Relaxed crystal structures

LaTiO3 (Pnma), relaxed in PBE:
{"group": "Pnma", "cell": {"a": 5.659, "b": 7.923, "c": 5.576}, "sites": [["La", "4c", 0.044, 0.25, 0.4935], ["Ti", "4a", 0, 0, 0], ["O", "4c", 0.4878, 0.25, 0.5661], ["O", "8d", 0.2116, 0.5356, 0.7098]]}

La2Be2O5 (C2/c), relaxed in PBE:
{"group": "C2/c", "cell": {"a": 8.17, "b": 8.409, "c": 8.063, "beta": 86.59}, "sites": [["La", "8f", 0.2583, 0.1481, 0.2925], ["Be", "8f", 0.0587, 0.42, 0.4073], ["O", "4e", 0, 0.3158, 0.25], ["O", "8f", 0.2369, 0.0922, 0.5945], ["O", "8f", 0.0214, 0.381, 0.9107]]}

LaYSc2O6 (Pmc21), relaxed in PBE:
{"group": "Pmc2_1", "cell": {"a": 8.073, "b": 5.566, "c": 5.791}, "sites": [["La", "2a", 0, 0.2366, 0.048], ["Y", "2b", 0.5, 0.2676, 0.9381], ["Sc", "4c", 0.7417, 0.7538, -0.0028], ["O", "2a", 0, 0.3475, 0.4645], ["O", "2b", 0.5, 0.118, 0.5565], ["O", "4c", 0.3207, 0.4476, 0.1954], ["O", "4c", 0.1996, 0.0565, 0.8022]]}

La2Y4O9 (C2/m), relaxed in PBE:
{"group": "C2/m", "cell": {"a": 14.57, "b": 3.565, "c": 8.847, "beta": 101.27}, "sites": [["La", "4i", 0.1343, 0.5, 0.4882], ["Y", "4i", 0.1913, 0.5, 0.1314], ["Y", "4i", 0.4697, 0.5, 0.1779], ["O", "4i", 0.1251, 0, 0.2679], ["O", "4i", 0.3252, 0.5, 0.0324], ["O", "4i", 0.287, 0.5, 0.369], ["O", "4i", 0.47, 0, 0.331], ["O", "2b", 0, 0.5, 0]]}

LaYSc2O6 (Pmn21), relaxed in PBE:
{"group": "Pmn2_1", "cell": {"a": 8.057, "b": 5.796, "c": 5.579}, "sites": [["La", "2a", 0, 0.7955, 0.487], ["Y", "2a", 0, 0.3118, 0.0218], ["Sc", "4b", 0.7489, 0.7518, -0.0015], ["O", "2a", 0, 0.2108, 0.6296], ["O", "2a", 0, 0.6978, 0.8954], ["O", "4b", 0.3128, 0.9404, 0.6858], ["O", "4b", 0.188, 0.5388, 0.287]]}

CaLaScO4 (C2/m), relaxed in PBE:
{"group": "C2/m", "cell": {"a": 12.102, "b": 5.731, "c": 5.828, "beta": 90.34}, "sites": [["Sc", "2a", 0, 0, 0], ["Sc", "2d", 0.5, 0, 0.5], ["La", "4i", 0.3539, 0, 0.0161], ["Ca", "4i", 0.1451, 0, 0.5112], ["O", "4i", 0.1731, 0, 0.9103], ["O", "4i", 0.3258, 0, 0.4085], ["O", "8j", 0.0296, 0.2525, 0.2467]]}

LaYSc2O6 (P21/m), relaxed in PBE:
{"group": "P2_1/m", "cell": {"a": 5.794, "b": 8.07, "c": 5.578, "beta": 89.8}, "sites": [["La", "2e", 0.0531, 0.25, 0.4872], ["Y", "2e", 0.5553, 0.25, 0.0178], ["Sc", "2a", 0, 0, 0], ["Sc", "2d", 0.5, 0, 0.5], ["O", "2e", 0.4662, 0.25, 0.6284], ["O", "2e", 0.9411, 0.25, 0.8988], ["O", "4f", 0.2008, 0.5556, 0.6985], ["O", "4f", 0.6931, 0.5659, 0.8069]]}

LaGdSc2O6 (Pmn21), relaxed in PBE:
{"group": "Pmn2_1", "cell": {"a": 8.077, "b": 5.81, "c": 5.608}, "sites": [["La", "2a", 0, 0.7963, 0.487], ["Gd", "2a", 0, 0.3087, 0.019], ["Sc", "4b", 0.7492, 0.7512, -0.0014], ["O", "2a", 0, 0.2115, 0.6223], ["O", "2a", 0, 0.7025, 0.896], ["O", "4b", 0.3108, 0.9433, 0.6898], ["O", "4b", 0.1903, 0.5413, 0.2897]]}
